Relaxed surfaces of N7Zr4Mg3 (R3m)

Miller indices refer to the conventional cell with roughly a = 3.3 Å, c = 55.2 Å. A slab's termination, or an adsorbate's site, needn't be the most stable one. Unless it was free, the lattice is the bulk crystal's, which may come from another functional.

A (0001) slab (3 Mg, 7 N and 4 Zr atoms), relaxed in r2SCAN with the first 6 atoms held:
14
Lattice="3.2707 0 0 -1.6353 2.8325 0 0 0 32.0315" pbc="T T F"
N 1.635 0.944 12.575
Mg 0 1.888 13.625
N 0 1.888 15.635
Zr 0 0 16.62
N 1.635 0.944 18.017
Mg 0 1.888 19.077
N 0 0 7.626
Zr 1.635 0.944 8.361
N 0 1.888 10.042
Zr 0 0 11.22
N 0 1.888 21.086
Zr 0 0 22.074
N 1.635 0.944 23.471
Mg 0 1.888 24.559

A (0 1 -1 11) slab (15 Mg, 35 N and 20 Zr atoms), relaxed in r2SCAN with the first 18 atoms held:
70
Lattice="3.2707 0 0 1.6353 21.6915 0 0 0 26.1587" pbc="T T F"
N 3.271 2.043 11.073
N 1.635 8.189 11.199
Mg 1.635 14.47 12.473
Mg 3.271 20.613 12.597
Mg 3.271 5.066 12.722
N 3.271 13.097 12.8
N 1.635 19.23 12.918
N 1.635 3.683 13.043
Zr 1.635 11.46 12.983
Zr 3.271 17.552 13.079
Zr 3.271 2.005 13.203
N 3.271 9.862 13.187
Zr 1.635 8.166 13.337
N 1.635 16.235 13.436
N 1.635 0.687 13.56
N 3.271 6.833 13.685
Mg 3.271 13.114 14.96
Mg 1.635 19.257 15.084
Mg 1.635 1.622 7.735
Mg 1.635 17.084 7.792
N 3.271 0.298 8.017
Mg 3.271 7.74 7.993
N 3.271 15.78 7.959
N 1.635 6.41 8.178
N 3.271 12.669 8.188
Zr 1.635 14.164 8.219
N 1.635 19.038 8.338
Zr 3.271 20.403 8.264
Zr 3.271 4.831 8.414
N 1.635 3.471 8.546
N 3.271 9.625 8.57
Zr 1.635 11.046 8.556
Mg 3.271 15.798 10.105
Mg 3.271 0.302 10.168
Mg 1.635 6.441 10.331
N 1.635 14.463 10.336
N 3.271 20.623 10.365
N 3.271 5.046 10.524
Zr 3.271 12.762 10.555
Zr 1.635 18.889 10.632
N 1.635 11.175 10.72
Zr 1.635 3.314 10.776
Zr 3.271 9.57 10.833
N 3.271 17.641 10.831
N 3.271 17.896 15.247
Mg 1.635 3.638 15.259
N 1.635 11.685 15.255
N 3.271 2.365 15.435
Zr 3.271 10.165 15.448
N 1.635 8.479 15.689
Zr 1.635 16.257 15.654
Zr 1.635 0.666 15.791
Zr 3.271 6.719 15.802
N 3.271 14.875 15.876
N 1.635 21.024 16.021
N 1.635 5.447 16.17
N 3.271 10.229 17.656
Mg 1.635 11.708 17.679
Zr 1.635 8.695 17.803
N 1.635 16.487 17.788
N 1.635 0.988 17.914
Mg 3.271 17.826 17.936
Mg 3.271 2.287 17.967
Zr 3.271 14.736 17.979
N 3.271 7.255 18.052
Zr 1.635 20.887 18.142
Zr 1.635 5.352 18.282
N 1.635 13.542 18.301
N 3.271 19.725 18.472
N 3.271 4.228 18.601

A (0 1 -1 20) slab (18 Mg, 42 N and 24 Zr atoms), relaxed in r2SCAN with the first 28 atoms held:
84
Lattice="3.2707 0 0 0 26.8185 0 0 0 26.0171" pbc="T T F"
N 0 22.878 11.523
Zr 1.635 24.255 11.559
N 0 15.015 11.704
Zr 1.635 16.38 11.728
N 0 7.154 11.887
Zr 1.635 8.518 11.91
N 0 25.926 11.886
N 0 18.037 12.041
Zr 1.635 0.699 12.135
Mg 1.635 19.454 12.117
N 0 10.175 12.223
Mg 1.635 11.593 12.299
N 0 2.322 12.414
Mg 1.635 3.732 12.483
N 1.635 20.883 13.534
Zr 0 22.261 13.571
N 1.635 13.02 13.715
Zr 0 14.385 13.739
N 1.635 5.159 13.898
Zr 0 6.524 13.922
N 1.635 23.932 13.898
N 1.635 16.042 14.052
Mg 0 17.46 14.128
Zr 0 25.524 14.146
N 1.635 8.181 14.235
Mg 0 9.598 14.311
N 1.635 0.328 14.426
Mg 0 1.738 14.494
N 0 0.199 7.509
Zr 1.635 1.444 7.721
N 0 19.125 7.727
N 0 3.197 7.896
N 0 11.262 7.905
Zr 1.635 20.406 7.883
Zr 1.635 12.538 8.064
N 0 22.045 8.083
Mg 1.635 23.334 8.213
Zr 1.635 4.602 8.29
N 0 14.184 8.265
Mg 1.635 15.468 8.384
N 0 6.222 8.46
Mg 1.635 7.529 8.585
N 1.635 24.857 9.487
Zr 0 26.229 9.47
Zr 0 18.333 9.635
N 1.635 16.99 9.668
N 1.635 9.102 9.824
Zr 0 10.45 9.805
N 1.635 1.055 9.856
N 1.635 20.041 10.007
Zr 0 2.643 10.182
N 1.635 12.172 10.185
Mg 0 21.448 10.156
Mg 0 13.574 10.334
N 1.635 4.322 10.415
Mg 0 5.701 10.544
N 0 18.849 15.564
Zr 1.635 20.232 15.551
N 0 11 15.742
Zr 1.635 12.369 15.754
N 0 3.157 15.908
Zr 1.635 4.517 15.936
N 0 21.89 15.918
N 0 14.061 16.072
Zr 1.635 23.573 16.124
N 0 6.216 16.229
Mg 1.635 15.487 16.191
Mg 1.635 7.628 16.361
N 0 25.136 16.454
Mg 1.635 26.589 16.613
Zr 0 18.205 17.548
N 1.635 16.975 17.567
N 1.635 9.087 17.745
Zr 0 10.324 17.736
N 1.635 1.292 17.892
Zr 0 2.507 17.917
N 1.635 20.045 17.863
N 1.635 12.12 18.019
Zr 0 21.559 18.014
Mg 0 13.334 18.064
N 1.635 4.31 18.188
Mg 0 5.525 18.234
N 1.635 23.067 18.337
Mg 0 24.492 18.576

A (0 2 -2 31) slab (30 Mg, 70 N and 40 Zr atoms), relaxed in r2SCAN with the first 56 atoms held:
140
Lattice="3.2707 0 0 1.6353 48.0344 0 0 0 25.3413" pbc="T T F"
Zr 1.635 6.431 10.902
Mg 1.635 9.531 10.903
Zr 3.271 23.536 10.948
Mg 3.271 26.634 10.948
Zr 1.635 37.378 10.869
N 3.271 8.115 11.005
N 3.271 36.006 11.006
N 3.271 39.077 10.984
Zr 1.635 40.687 11.03
Mg 1.635 43.74 10.995
N 3.271 5.074 11.05
N 1.635 22.179 11.096
N 1.635 25.218 11.051
N 3.271 42.332 11.104
Zr 3.271 12.498 11.992
Zr 1.635 29.586 12.025
Mg 1.635 32.685 12.026
Mg 1.635 1.754 12.071
N 1.635 11.126 12.129
N 1.635 14.197 12.107
Mg 3.271 18.859 12.118
N 3.271 31.269 12.128
Zr 3.271 46.69 12.071
N 3.271 0.338 12.173
Zr 3.271 15.807 12.153
N 1.635 17.452 12.226
N 3.271 28.229 12.173
N 1.635 45.333 12.219
Zr 3.271 4.706 13.148
Mg 3.271 7.805 13.148
Zr 3.271 35.652 13.115
Zr 1.635 21.81 13.194
Mg 1.635 24.908 13.194
N 1.635 37.351 13.23
Mg 3.271 42.014 13.241
N 1.635 3.349 13.296
N 1.635 6.389 13.251
N 3.271 20.453 13.342
N 3.271 23.492 13.296
N 1.635 34.28 13.252
Zr 3.271 38.961 13.276
N 1.635 40.606 13.349
Zr 1.635 10.772 14.238
Mg 3.271 0.028 14.317
Zr 3.271 27.86 14.271
Mg 3.271 30.959 14.271
Zr 1.635 44.964 14.317
N 3.271 9.4 14.375
N 3.271 12.471 14.352
Zr 1.635 14.081 14.399
Mg 1.635 17.133 14.364
N 1.635 26.503 14.419
N 1.635 29.543 14.374
N 3.271 46.647 14.419
N 3.271 15.726 14.472
N 3.271 43.607 14.465
N 1.635 14.718 7.611
N 1.635 17.763 7.637
N 3.271 0.908 7.75
Zr 3.271 15.98 7.678
N 3.271 31.824 7.706
Zr 1.635 33.109 7.715
N 3.271 34.768 7.732
Zr 1.635 2.172 7.768
N 3.271 3.864 7.786
Mg 1.635 5.117 7.8
Mg 1.635 36.055 7.756
Zr 3.271 19.194 7.869
N 1.635 20.842 7.856
Mg 3.271 22.145 7.865
N 1.635 6.904 8.73
N 1.635 37.823 8.657
N 1.635 40.878 8.699
Zr 3.271 8.254 8.819
N 1.635 9.84 8.789
Mg 3.271 11.194 8.769
N 3.271 23.964 8.754
N 3.271 26.918 8.825
Mg 1.635 28.262 8.81
Zr 3.271 39.215 8.835
Zr 1.635 25.326 8.855
Zr 3.271 42.352 8.932
N 1.635 43.981 8.883
Mg 3.271 45.298 8.862
Zr 1.635 14.22 9.682
Zr 3.271 31.255 9.705
Zr 3.271 0.298 9.752
N 3.271 15.858 9.84
N 1.635 2.078 9.909
Mg 3.271 3.445 9.901
N 3.271 12.816 9.871
N 1.635 29.929 9.862
N 1.635 33.005 9.865
Mg 3.271 34.397 9.851
N 3.271 47.018 9.888
Zr 1.635 17.459 9.984
N 3.271 19.178 10.001
Mg 1.635 20.54 9.978
Zr 1.635 33.884 15.336
Zr 1.635 2.952 15.409
Mg 1.635 6.105 15.446
Zr 3.271 20.079 15.45
N 3.271 1.637 15.522
N 3.271 4.729 15.466
N 1.635 21.789 15.49
Mg 3.271 23.229 15.493
N 3.271 32.563 15.498
N 3.271 35.617 15.489
Zr 1.635 37.308 15.458
Mg 1.635 40.383 15.534
N 1.635 18.721 15.575
N 3.271 38.885 15.575
Zr 3.271 8.984 16.427
N 1.635 10.861 16.533
Zr 3.271 12.363 16.519
Zr 1.635 26.087 16.482
N 3.271 27.805 16.506
Zr 3.271 43.21 16.532
N 1.635 44.89 16.549
N 1.635 7.778 16.593
N 1.635 13.886 16.622
N 3.271 24.812 16.669
Mg 1.635 29.143 16.672
N 1.635 41.921 16.733
Mg 3.271 46.251 16.722
Mg 3.271 15.382 16.77
Mg 3.271 4.236 17.548
Zr 3.271 1.18 17.6
N 1.635 3.052 17.644
Zr 1.635 18.317 17.642
Mg 1.635 21.389 17.589
Zr 3.271 32.129 17.559
N 1.635 34.087 17.643
Zr 3.271 35.553 17.607
N 1.635 -0.001 17.697
N 3.271 20.157 17.685
N 1.635 30.964 17.666
N 1.635 37.146 17.718
Mg 3.271 38.555 17.692
N 3.271 17.105 17.758

A (0001) slab with H added as an adsorbate (1 H, 12 Mg, 28 N and 16 Zr atoms), relaxed in r2SCAN with the first 28 atoms held:
57
Lattice="6.5413 0 0 -3.2707 5.6649 0 0 0 32.0315" pbc="T T F"
N 0 0 6.382
N 3.271 0 6.382
N -1.635 2.832 6.382
N 1.635 2.832 6.382
Zr 1.635 0.944 7.116
Zr 4.906 0.944 7.116
Zr 0 3.777 7.116
Zr 3.271 3.777 7.116
N 0 1.888 8.797
N 3.271 1.888 8.797
N -1.635 4.721 8.797
N 1.635 4.721 8.797
Zr 0 0 9.976
Zr 3.271 0 9.976
Zr -1.635 2.832 9.976
Zr 1.635 2.832 9.976
N 1.635 0.944 11.325
N 4.906 0.944 11.325
N 0 3.777 11.325
N 3.271 3.777 11.325
Mg 0 1.888 12.375
Mg 3.271 1.888 12.375
Mg -1.635 4.721 12.375
Mg 1.635 4.721 12.375
N 0 1.888 14.385
N 3.271 1.888 14.385
N -1.635 4.721 14.385
N 1.635 4.721 14.385
Zr 0 0 15.376
Zr 3.271 0 15.374
Zr -1.636 2.832 15.374
Zr 1.636 2.832 15.374
N 1.636 0.945 16.767
N 4.905 0.945 16.767
N 0 3.777 16.76
N 3.271 3.776 16.767
Mg 0 1.896 17.832
Mg 3.271 1.888 17.84
Mg -1.629 4.717 17.832
Mg 1.629 4.717 17.832
N 0 1.905 19.836
N -1.621 4.713 19.836
N 1.621 4.713 19.836
N 3.271 1.888 19.852
Zr 0 0 20.776
Zr 3.271 0.011 20.849
Zr 1.645 2.827 20.849
Zr 4.896 2.827 20.849
N 1.641 0.948 22.183
N 4.9 0.948 22.183
N 3.271 3.77 22.183
N 0 3.777 22.347
Mg 0 1.773 23.315
Mg 3.271 1.888 23.306
Mg -1.735 4.778 23.315
Mg 1.735 4.778 23.315
H 0 0 24.349

A (0001) slab with H added as an adsorbate (1 H, 12 Mg, 28 N and 16 Zr atoms), relaxed in r2SCAN with the first 28 atoms held:
57
Lattice="6.5413 0 0 -3.2707 5.6649 0 0 0 32.0315" pbc="T T F"
Mg 0 1.888 6.222
Mg 3.271 1.888 6.222
Mg -1.635 4.721 6.222
Mg 1.635 4.721 6.222
N 1.635 0.944 7.31
N 4.906 0.944 7.31
N 0 3.777 7.31
N 3.271 3.777 7.31
Zr 0 0 8.706
Zr 3.271 0 8.706
Zr -1.635 2.832 8.706
Zr 1.635 2.832 8.706
N 0 1.888 9.696
N 3.271 1.888 9.696
N -1.635 4.721 9.696
N 1.635 4.721 9.696
Mg 0 1.888 11.704
Mg 3.271 1.888 11.704
Mg -1.635 4.721 11.704
Mg 1.635 4.721 11.704
N 1.635 0.944 12.765
N 4.906 0.944 12.765
N 0 3.777 12.765
N 3.271 3.777 12.765
Zr 0 0 14.161
Zr 3.271 0 14.161
Zr -1.635 2.832 14.161
Zr 1.635 2.832 14.161
N 0 1.888 15.148
N 3.271 1.888 15.149
N -1.635 4.721 15.148
N 1.635 4.721 15.148
Mg 0 1.89 17.156
Mg 3.271 1.888 17.157
Mg -1.634 4.72 17.156
Mg 1.634 4.72 17.156
N 1.633 0.943 18.217
N 4.908 0.943 18.217
N 0 3.777 18.204
N 3.271 3.779 18.217
Zr 0 0 19.572
Zr -1.634 2.833 19.556
Zr 1.634 2.833 19.556
Zr 0 5.664 19.556
N 0 1.866 20.793
N 3.271 1.888 20.845
N -1.655 4.732 20.793
N 1.655 4.732 20.793
Zr 1.678 0.969 22.35
Zr 4.863 0.969 22.35
Zr 3.271 3.727 22.35
Zr 0 3.777 22.426
N 3.271 0.011 23.178
N 1.645 2.827 23.178
N 4.896 2.827 23.178
N 0 0 23.296
H 0 0 24.317
